Relaxed structures: Fr2AgTlI6

In Fr2AgTlI6, one Tl atom in 4 was replaced by Mg, Cd or Sn. All runs used one cell of 40 atoms, in which the atoms and the lattice relaxed.

Fr2AgTlI6 (Fm-3m), relaxed in r2SCAN (VASP):
{"group": "Fm-3m", "cell": {"a": 12.033}, "sites": [["Ag", "4b", 0, 0, 0.5], ["Fr", "8c", 0.25, 0.25, 0.25], ["I", "24e", 0, 0, 0.2557], ["Tl", "4a", 0, 0, 0]]}

Fr2AgTlI6 (Fm-3m), relaxed in PBEsol (VASP):
{"group": "Fm-3m", "cell": {"a": 11.82}, "sites": [["Ag", "4b", 0, 0, 0.5], ["Fr", "8c", 0.25, 0.25, 0.25], ["I", "24e", 0, 0, 0.2576], ["Tl", "4a", 0, 0, 0]]}

Mg substituting for Tl in Fr2AgTlI6 (Fm-3m), 1 in 4, relaxed in r2SCAN (VASP):
{"group": "Pm-3m", "cell": {"a": 11.968}, "sites": [["Ag", "1b", 0.5, 0.5, 0.5], ["Ag", "3d", 0, 0, 0.5], ["Fr", "8g", 0.2474, 0.2474, 0.2474], ["I", "6e", 0, 0, 0.2474], ["I", "6f", 0.2549, 0.5, 0.5], ["I", "12h", 0, 0.2455, 0.5], ["Mg", "1a", 0, 0, 0], ["Tl", "3c", 0, 0.5, 0.5]]}

Mg substituting for Tl in Fr2AgTlI6 (Fm-3m), 1 in 4, relaxed in PBEsol (VASP):
{"group": "Pm-3m", "cell": {"a": 11.762}, "sites": [["Ag", "1b", 0.5, 0.5, 0.5], ["Ag", "3d", 0, 0, 0.5], ["Fr", "8g", 0.2484, 0.2484, 0.2484], ["I", "6e", 0, 0, 0.2487], ["I", "6f", 0.2568, 0.5, 0.5], ["I", "12h", 0, 0.2428, 0.5], ["Mg", "1a", 0, 0, 0], ["Tl", "3c", 0, 0.5, 0.5]]}

Cd substituting for Tl in Fr2AgTlI6 (Fm-3m), 1 in 4, relaxed in r2SCAN (VASP):
{"group": "Pm-3m", "cell": {"a": 11.988}, "sites": [["Ag", "1b", 0.5, 0.5, 0.5], ["Ag", "3d", 0, 0, 0.5], ["Cd", "1a", 0, 0, 0], ["Fr", "8g", 0.2482, 0.2482, 0.2482], ["I", "6e", 0, 0, 0.2515], ["I", "6f", 0.2549, 0.5, 0.5], ["I", "12h", 0, 0.2459, 0.5], ["Tl", "3c", 0, 0.5, 0.5]]}

Cd substituting for Tl in Fr2AgTlI6 (Fm-3m), 1 in 4, relaxed in PBEsol (VASP):
{"group": "Pm-3m", "cell": {"a": 11.778}, "sites": [["Ag", "1b", 0.5, 0.5, 0.5], ["Ag", "3d", 0, 0, 0.5], ["Cd", "1a", 0, 0, 0], ["Fr", "8g", 0.2488, 0.2488, 0.2488], ["I", "6e", 0, 0, 0.2519], ["I", "6f", 0.2571, 0.5, 0.5], ["I", "12h", 0, 0.2427, 0.5], ["Tl", "3c", 0, 0.5, 0.5]]}

Sn substituting for Tl in Fr2AgTlI6 (Fm-3m), 1 in 4, relaxed in r2SCAN (VASP):
{"group": "Pm-3m", "cell": {"a": 12.055}, "sites": [["Ag", "1b", 0.5, 0.5, 0.5], ["Ag", "3d", 0, 0, 0.5], ["Fr", "8g", 0.2523, 0.2523, 0.2523], ["I", "6e", 0, 0, 0.2409], ["I", "6f", 0.2566, 0.5, 0.5], ["I", "12h", 0, 0.2388, 0.5], ["Sn", "1a", 0, 0, 0], ["Tl", "3c", 0, 0.5, 0.5]]}

Sn substituting for Tl in Fr2AgTlI6 (Fm-3m), 1 in 4, relaxed in PBEsol (VASP):
{"group": "Pm-3m", "cell": {"a": 11.827}, "sites": [["Ag", "1b", 0.5, 0.5, 0.5], ["Ag", "3d", 0, 0, 0.5], ["Fr", "8g", 0.2512, 0.2512, 0.2512], ["I", "6e", 0, 0, 0.2457], ["I", "6f", 0.2575, 0.5, 0.5], ["I", "12h", 0, 0.2392, 0.5], ["Sn", "1a", 0, 0, 0], ["Tl", "3c", 0, 0.5, 0.5]]}
